Relaxed crystal structures

AlC2P (I-42d), relaxed in r2SCAN:
{"group": "I-42d", "cell": {"a": 4.459, "c": 8.445}, "sites": [["P", "4a", 0, 0, 0], ["Al", "4b", 0, 0, 0.5], ["C", "8d", 0.2087, 0.25, 0.125]]}

Be2PH (I-42d), relaxed in r2SCAN:
{"group": "I-42d", "cell": {"a": 4.106, "c": 9.784}, "sites": [["H", "4a", 0, 0, 0], ["P", "4b", 0, 0, 0.5], ["Be", "8d", 0.1645, 0.25, 0.125]]}
